Relaxed crystal structures

Cs2NaRuCl6 (P-3m1), relaxed in r2SCAN:
{"group": "P-3m1", "cell": {"a": 7.264, "c": 6.507}, "sites": [["Cs", "2d", "1/3", "2/3", 0.2761], ["Na", "1a", 0, 0, 0], ["Ru", "1b", 0, 0, 0.5], ["Cl", "6i", 0.1557, 0.8443, 0.7114]]}

Cs2NaFeCl6 (Fm-3m), relaxed in r2SCAN:
{"group": "Fm-3m", "cell": {"a": 10.364}, "sites": [["Cs", "8c", 0.25, 0.25, 0.25], ["Na", "4b", 0.5, 0.5, 0.5], ["Fe", "4a", 0, 0, 0], ["Cl", "24e", 0.2318, 0, 0]]}

Cs2AgFeCl6 (Fm-3m), relaxed in r2SCAN:
{"group": "Fm-3m", "cell": {"a": 10.282}, "sites": [["Cs", "8c", 0.25, 0.25, 0.25], ["Ag", "4b", 0.5, 0.5, 0.5], ["Fe", "4a", 0, 0, 0], ["Cl", "24e", 0.2345, 0, 0]]}

Cs2ReCl6 (Fm-3m), relaxed in r2SCAN:
{"group": "Fm-3m", "cell": {"a": 10.368}, "sites": [["Cs", "8c", 0.25, 0.25, 0.25], ["Re", "4a", 0, 0, 0], ["Cl", "24e", 0.2287, 0, 0]]}

Cs2NaCuCl6 (Fm-3m), relaxed in r2SCAN:
{"group": "Fm-3m", "cell": {"a": 10.302}, "sites": [["Cs", "8c", 0.25, 0.25, 0.25], ["Na", "4b", 0.5, 0.5, 0.5], ["Cu", "4a", 0, 0, 0], ["Cl", "24e", 0.2297, 0, 0]]}

Cs2HgNiCl6 (I4/mmm), relaxed in r2SCAN:
{"group": "I4/mmm", "cell": {"a": 7.31, "c": 10.102}, "sites": [["Cs", "4d", 0, 0.5, 0.25], ["Hg", "2a", 0, 0, 0], ["Ni", "2b", 0, 0, 0.5], ["Cl", "4e", 0, 0, 0.2515], ["Cl", "8h", 0.2686, 0.2686, 0]]}

Cs2AgCuCl5 (P4/mmm), relaxed in r2SCAN:
{"group": "P4/mmm", "cell": {"a": 7.321, "c": 4.998}, "sites": [["Cs", "2e", 0, 0.5, 0.5], ["Cu", "1a", 0, 0, 0], ["Ag", "1c", 0.5, 0.5, 0], ["Cl", "4j", 0.2207, 0.2207, 0], ["Cl", "1d", 0.5, 0.5, 0.5]]}

Cs2HgMnCl6 (Fm-3m), relaxed in r2SCAN:
{"group": "Fm-3m", "cell": {"a": 10.417}, "sites": [["Cs", "8c", 0.25, 0.25, 0.25], ["Hg", "4b", 0.5, 0.5, 0.5], ["Mn", "4a", 0, 0, 0], ["Cl", "24e", 0.2417, 0, 0]]}

Cs2HgPdCl6 (Fm-3m), relaxed in r2SCAN:
{"group": "Fm-3m", "cell": {"a": 10.362}, "sites": [["Cs", "8c", 0.25, 0.25, 0.25], ["Hg", "4b", 0.5, 0.5, 0.5], ["Pd", "4a", 0, 0, 0], ["Cl", "24e", 0.2409, 0, 0]]}

Cs2CdPdCl6 (Fm-3m), relaxed in r2SCAN:
{"group": "Fm-3m", "cell": {"a": 10.333}, "sites": [["Cs", "8c", 0.25, 0.25, 0.25], ["Cd", "4b", 0.5, 0.5, 0.5], ["Pd", "4a", 0, 0, 0], ["Cl", "24e", 0.2451, 0, 0]]}

Cs2AgCdCl6 (I4/mmm), relaxed in r2SCAN:
{"group": "I4/mmm", "cell": {"a": 7.318, "c": 10.881}, "sites": [["Cs", "4d", 0, 0.5, 0.25], ["Ag", "2a", 0, 0, 0], ["Cd", "2b", 0, 0, 0.5], ["Cl", "8h", 0.2392, 0.2392, 0], ["Cl", "4e", 0, 0, 0.2709]]}

Cs2AgCoCl6 (Fm-3m), relaxed in r2SCAN:
{"group": "Fm-3m", "cell": {"a": 10.131}, "sites": [["Cs", "8c", 0.25, 0.25, 0.25], ["Ag", "4b", 0.5, 0.5, 0.5], ["Co", "4a", 0, 0, 0], ["Cl", "24e", 0.2365, 0, 0]]}

Cs2CuFeCl6 (I4/mmm), relaxed in r2SCAN:
{"group": "I4/mmm", "cell": {"a": 7.313, "c": 9.654}, "sites": [["Cs", "4d", 0, 0.5, 0.25], ["Cu", "2a", 0, 0, 0], ["Fe", "2b", 0, 0, 0.5], ["Cl", "4e", 0, 0, 0.2334], ["Cl", "8h", 0.2698, 0.2698, 0]]}

Cs2CuFeCl6 (Imm2), relaxed in r2SCAN:
{"group": "Imm2", "cell": {"a": 7.425, "b": 9.132, "c": 7.836}, "sites": [["Cs", "4d", 0, 0.2415, 0.5], ["Fe", "2a", 0, 0, 0.0108], ["Cu", "2b", 0, 0.5, 0.1051], ["Cl", "4d", 0, 0.2699, -0.0136], ["Cl", "4c", 0.2324, 0, 0.7719], ["Cl", "4c", 0.2278, 0, 0.2094]]}
